Relaxed crystal structures

Ca3Cu2Si2 (Imm2), relaxed in r2SCAN:
{"group": "Imm2", "cell": {"a": 4.125, "b": 4.448, "c": 17.201}, "sites": [["Ca", "2a", 0, 0, 0], ["Ca", "2b", 0, 0.5, 0.6804], ["Ca", "2b", 0, 0.5, 0.315], ["Cu", "2a", 0, 0, 0.5645], ["Si", "2a", 0, 0, 0.4291], ["Si", "2b", 0, 0.5, 0.1324], ["Cu", "2b", 0, 0.5, 0.8726]]}

Ca3Cu2Si2 (Immm), relaxed in r2SCAN:
{"group": "Immm", "cell": {"a": 4.125, "b": 4.317, "c": 17.974}, "sites": [["Ca", "2a", 0, 0, 0], ["Ca", "4j", 0.5, 0, 0.1823], ["Si", "4i", 0, 0, 0.4341], ["Cu", "4j", 0.5, 0, 0.3746]]}

NaCa2Cu2Si2 (Immm), relaxed in r2SCAN:
{"group": "Immm", "cell": {"a": 4.155, "b": 4.415, "c": 17.373}, "sites": [["Na", "2a", 0, 0, 0], ["Ca", "4j", 0.5, 0, 0.1816], ["Si", "4i", 0, 0, 0.434], ["Cu", "4j", 0.5, 0, 0.3745]]}

Ca2CuSi2 (Cmcm), relaxed in r2SCAN:
{"group": "Cmcm", "cell": {"a": 4.417, "b": 25.031, "c": 3.931}, "sites": [["Ca", "4c", 0, 0.9283, 0.25], ["Ca", "4c", 0, 0.2027, 0.25], ["Cu", "4c", 0, 0.6179, 0.25], ["Si", "4c", 0, 0.5268, 0.25], ["Si", "4c", 0, 0.3322, 0.25]]}

CaLaCuSi2 (Cmcm), relaxed in r2SCAN:
{"group": "Cmcm", "cell": {"a": 4.362, "b": 25.081, "c": 4.111}, "sites": [["La", "4c", 0, 0.9283, 0.25], ["Ca", "4c", 0, 0.2042, 0.25], ["Cu", "4c", 0, 0.6202, 0.25], ["Si", "4c", 0, 0.5265, 0.25], ["Si", "4c", 0, 0.3331, 0.25]]}

La2CuSi2 (Cmcm), relaxed in r2SCAN:
{"group": "Cmcm", "cell": {"a": 4.41, "b": 25.638, "c": 4.112}, "sites": [["La", "4c", 0, 0.9308, 0.25], ["La", "4c", 0, 0.2006, 0.25], ["Cu", "4c", 0, 0.6169, 0.25], ["Si", "4c", 0, 0.5261, 0.25], ["Si", "4c", 0, 0.3344, 0.25]]}

La2CuSi2 (Cmcm), relaxed in PBEsol:
{"group": "Cmcm", "cell": {"a": 4.309, "b": 25.337, "c": 4.069}, "sites": [["La", "4c", 0, 0.931, 0.25], ["La", "4c", 0, 0.203, 0.25], ["Cu", "4c", 0, 0.6174, 0.25], ["Si", "4c", 0, 0.5262, 0.25], ["Si", "4c", 0, 0.3343, 0.25]]}

Ac2CuSi2 (Cmcm), relaxed in r2SCAN:
{"group": "Cmcm", "cell": {"a": 4.577, "b": 26.397, "c": 4.21}, "sites": [["Ac", "4c", 0, 0.931, 0.25], ["Ac", "4c", 0, 0.2017, 0.25], ["Cu", "4c", 0, 0.6157, 0.25], ["Si", "4c", 0, 0.5257, 0.25], ["Si", "4c", 0, 0.3372, 0.25]]}

La2CuGaSi (Cmcm), relaxed in PBEsol:
{"group": "Cmcm", "cell": {"a": 4.284, "b": 25.447, "c": 4.196}, "sites": [["La", "4c", 0, 0.926, 0.25], ["La", "4c", 0, 0.2045, 0.25], ["Cu", "4c", 0, 0.6215, 0.25], ["Ga", "4c", 0, 0.5264, 0.25], ["Si", "4c", 0, 0.3314, 0.25]]}

La2CuGaSi (Cmcm), relaxed in r2SCAN:
{"group": "Cmcm", "cell": {"a": 4.391, "b": 25.601, "c": 4.246}, "sites": [["La", "4c", 0, 0.9272, 0.25], ["La", "4c", 0, 0.2024, 0.25], ["Cu", "4c", 0, 0.6214, 0.25], ["Ga", "4c", 0, 0.5264, 0.25], ["Si", "4c", 0, 0.3311, 0.25]]}

La2CuGaSi (C2/m), relaxed in r2SCAN:
{"group": "C2/m", "cell": {"a": 10.951, "b": 4.511, "c": 10.931, "beta": 120.52}, "sites": [["La", "4i", 0.0352, 0, 0.3353], ["La", "4i", 0.1974, 0, 0.0991], ["Cu", "4i", 0.2653, 0, 0.6661], ["Ga", "4i", 0.3606, 0, 0.4341], ["Si", "4i", 0.5015, 0, 0.1136]]}

La2CuGaSi (Imm2), relaxed in r2SCAN:
{"group": "Imm2", "cell": {"a": 4.159, "b": 9.416, "c": 5.781}, "sites": [["La", "4d", 0, 0.21, 0.5], ["Ga", "2a", 0, 0, 0.0036], ["Cu", "2b", 0, 0.5, 0.7836], ["Si", "2b", 0, 0.5, 0.2221]]}
